Relaxed structures from a DFT study of SiH adsorbed on Sc/Si-terminated ScSi(010) (axes c < a < b)

They can include metastable forms and reference structures, such as a clean host or a free molecule. Learned potentials proposed many of the starting structures, and made any amorphous part.

A slab (HSc32Si33), relaxed in rev-vdW-DF2 with the first 32 atoms held:
66
Lattice="10.8048 0 0 -0.896 10.7675 0 0 0 22.5" pbc="T T F"
Sc 0.619 0.673 6
Sc 6.022 0.673 6
Sc 3.096 3.365 6
Sc 8.499 3.365 6
Sc 0.171 6.057 6
Sc 5.574 6.057 6
Sc 2.648 8.749 6
Sc 8.051 8.749 6
Si 3.321 0.673 6.562
Si 8.723 0.673 6.562
Si 0.395 3.365 6.562
Si 5.798 3.365 6.562
Si 2.873 6.057 6.562
Si 8.275 6.057 6.562
Si -0.053 8.749 6.562
Si 5.35 8.749 6.562
Si 4.559 2.019 8.182
Si 9.961 2.019 8.182
Si 1.634 4.711 8.182
Si 7.036 4.711 8.182
Si 4.111 7.403 8.182
Si 9.514 7.403 8.182
Si 1.186 10.095 8.182
Si 6.588 10.095 8.182
Sc 1.858 2.019 8.744
Sc 7.26 2.019 8.744
Sc 4.335 4.711 8.744
Sc 9.738 4.711 8.744
Sc 1.41 7.403 8.744
Sc 6.812 7.403 8.744
Sc 3.887 10.095 8.744
Sc 9.289 10.095 8.744
Sc 4.521 2.015 10.942
Sc 9.972 2.01 10.918
Sc 1.669 4.709 10.944
Sc 7.024 4.722 10.915
Sc 4.127 7.388 10.948
Sc 9.514 7.441 10.942
Sc 1.176 10.104 10.947
Sc 6.593 10.06 10.944
Si 7.21 1.97 11.439
Si 9.782 4.765 11.438
Si 1.844 2.031 11.534
Si 4.349 4.695 11.539
Si 1.415 7.402 11.49
Si 6.829 7.39 11.539
Si 3.888 10.089 11.49
Si 9.276 10.108 11.534
Si 8.486 3.377 12.808
Si 6.012 0.652 13.143
Si 0.191 6.068 13.143
Si 0.61 0.682 13.176
Si 3.084 3.363 13.205
Si 5.596 6.037 13.193
Si 2.653 8.744 13.158
Si 8.052 8.761 13.205
Sc 3.321 0.664 13.586
Sc 2.878 6.058 13.591
Sc -0.044 8.749 13.586
Sc 5.349 8.743 13.591
Sc 8.707 0.801 13.668
Sc 5.889 3.323 13.665
Sc 0.267 3.37 13.668
Sc 8.324 5.968 13.665
H 9.552 2.387 15.147
Si 8.359 3.493 15.123

A slab (HSc32Si33), relaxed in rev-vdW-DF2 with the first 32 atoms held:
66
Lattice="10.8048 0 0 -0.896 10.7675 0 0 0 22.5" pbc="T T F"
Sc 0.619 0.673 6
Sc 6.022 0.673 6
Sc 3.096 3.365 6
Sc 8.499 3.365 6
Sc 0.171 6.057 6
Sc 5.574 6.057 6
Sc 2.648 8.749 6
Sc 8.051 8.749 6
Si 3.321 0.673 6.562
Si 8.723 0.673 6.562
Si 0.395 3.365 6.562
Si 5.798 3.365 6.562
Si 2.873 6.057 6.562
Si 8.275 6.057 6.562
Si -0.053 8.749 6.562
Si 5.35 8.749 6.562
Si 4.559 2.019 8.182
Si 9.961 2.019 8.182
Si 1.634 4.711 8.182
Si 7.036 4.711 8.182
Si 4.111 7.403 8.182
Si 9.514 7.403 8.182
Si 1.186 10.095 8.182
Si 6.588 10.095 8.182
Sc 1.858 2.019 8.744
Sc 7.26 2.019 8.744
Sc 4.335 4.711 8.744
Sc 9.738 4.711 8.744
Sc 1.41 7.403 8.744
Sc 6.812 7.403 8.744
Sc 3.887 10.095 8.744
Sc 9.289 10.095 8.744
Sc 4.533 2.016 10.945
Sc 9.984 2.006 10.911
Sc 7.022 4.731 10.911
Sc 4.114 7.388 10.945
Sc 1.172 10.096 10.945
Sc 6.588 10.068 10.945
Sc 1.667 4.706 10.951
Sc 9.506 7.435 10.951
Si 9.786 4.763 11.436
Si 1.855 2.024 11.535
Si 7.222 1.977 11.453
Si 4.347 4.694 11.532
Si 1.406 7.398 11.501
Si 6.818 7.4 11.535
Si 3.882 10.088 11.485
Si 9.272 10.104 11.532
Si 8.517 3.384 12.801
Si 6.006 0.656 13.141
Si 0.608 0.672 13.17
Si 3.114 3.359 13.208
Si 5.574 6.045 13.17
Si 0.17 6.055 13.16
Si 2.645 8.744 13.157
Si 8.044 8.765 13.208
Sc 3.32 0.662 13.59
Sc 2.866 6.053 13.593
Sc -0.055 8.742 13.593
Sc 5.34 8.747 13.59
Sc 8.701 0.816 13.676
Sc 0.297 3.349 13.662
Sc 5.942 3.354 13.676
Sc 8.267 5.957 13.662
H 7.542 2.324 15.118
Si 8.635 3.512 15.135
